Relaxed surfaces of ScNi5 (P6/mmm)

Miller indices refer to the conventional cell with roughly a = 4.7 Å, c = 3.9 Å. A slab's termination, or an adsorbate's site, needn't be the most stable one. Unless it was free, the lattice is the bulk crystal's, which may come from another functional.

A (0001) slab (15 Ni and 3 Sc atoms, net moment 5.1 μB), relaxed in RPBE with the first 6 atoms held:
18
Lattice="4.7952 0 0 -2.3976 4.1528 0 0 0 24.9034" pbc="T T F"
Ni 2.398 0 11.451
Ni -1.199 2.076 11.451
Ni 1.199 2.076 11.451
Sc 0 0 13.452
Ni 2.398 1.384 13.452
Ni 0 2.769 13.452
Ni 2.398 0 7.493
Ni -1.199 2.076 7.493
Ni 1.199 2.076 7.493
Sc 0 0 9.372
Ni 2.398 1.384 9.459
Ni 0 2.769 9.459
Ni 2.398 0 15.466
Ni -1.199 2.076 15.466
Ni 1.199 2.076 15.466
Sc 0 0 17.002
Ni 2.398 1.384 17.487
Ni 0 2.769 17.487

A (0001) slab (15 Ni and 3 Sc atoms, net moment 5.1 μB), relaxed in RPBE with the first 9 atoms held:
18
Lattice="4.7952 0 0 -2.3976 4.1528 0 0 0 24.9034" pbc="T T F"
Ni 2.398 0 6.243
Ni -1.199 2.076 6.243
Ni 1.199 2.076 6.243
Sc 0 0 8.122
Ni 2.398 1.384 8.209
Ni 0 2.769 8.209
Ni 2.398 0 10.201
Ni -1.199 2.076 10.201
Ni 1.199 2.076 10.201
Sc 0 0 12.05
Ni 2.398 1.384 12.214
Ni 0 2.769 12.214
Ni 2.398 0 14.214
Ni -1.199 2.076 14.214
Ni 1.199 2.076 14.214
Sc 0 0 15.711
Ni 2.398 1.384 16.237
Ni 0 2.769 16.237

A (0001) slab with O added as an adsorbate (45 Ni, 1 O and 9 Sc atoms, net moment 15.3 μB), relaxed in RPBE with the first 27 atoms held:
55
Lattice="0 8.3055 0 -7.1928 4.1528 0 0 0 24.9034" pbc="T T F"
Ni -3.596 2.076 6.243
Ni -1.199 2.076 6.243
Ni -4.795 4.153 6.243
Ni 0 4.153 6.243
Ni -5.994 6.229 6.243
Ni -3.596 6.229 6.243
Ni -1.199 6.229 6.243
Ni -2.398 8.306 6.243
Ni -5.994 10.382 6.243
Sc 0 0 8.122
Sc -2.398 4.153 8.122
Sc -4.795 8.306 8.122
Ni -2.398 1.384 8.209
Ni -4.795 2.769 8.209
Ni 0 2.769 8.209
Ni -4.795 5.537 8.209
Ni 0 5.537 8.209
Ni -2.398 6.921 8.209
Ni -3.596 2.076 10.201
Ni -1.199 2.076 10.201
Ni -4.795 4.153 10.201
Ni 0 4.153 10.201
Ni -5.994 6.229 10.201
Ni -3.596 6.229 10.201
Ni -1.199 6.229 10.201
Ni -2.398 8.306 10.201
Ni -5.994 10.382 10.201
Sc -2.399 4.155 12.011
Sc -0.002 0.004 12.093
Sc -4.794 8.304 12.062
Ni -4.815 5.535 12.216
Ni -7.178 6.928 12.215
Ni -2.386 6.937 12.216
Ni -7.186 9.697 12.214
Ni -2.41 9.68 12.215
Ni -4.805 11.072 12.214
Ni -1.199 2.076 14.164
Ni -4.816 4.144 14.209
Ni -3.601 6.238 14.18
Ni -1.181 6.243 14.209
Ni -7.169 8.302 14.213
Ni -5.986 10.368 14.238
Ni -3.606 10.36 14.213
Ni -5.995 6.225 14.255
Ni -2.394 8.304 14.255
Sc -2.403 4.162 15.622
Sc -4.789 8.295 15.729
Sc -0.023 0.04 15.899
Ni -4.745 2.76 16.231
Ni -4.657 5.488 16.226
Ni -0.018 5.489 16.231
Ni -2.424 6.777 16.226
Ni -2.415 1.504 16.302
Ni -0.095 2.844 16.302
O -0.766 1.327 17.201
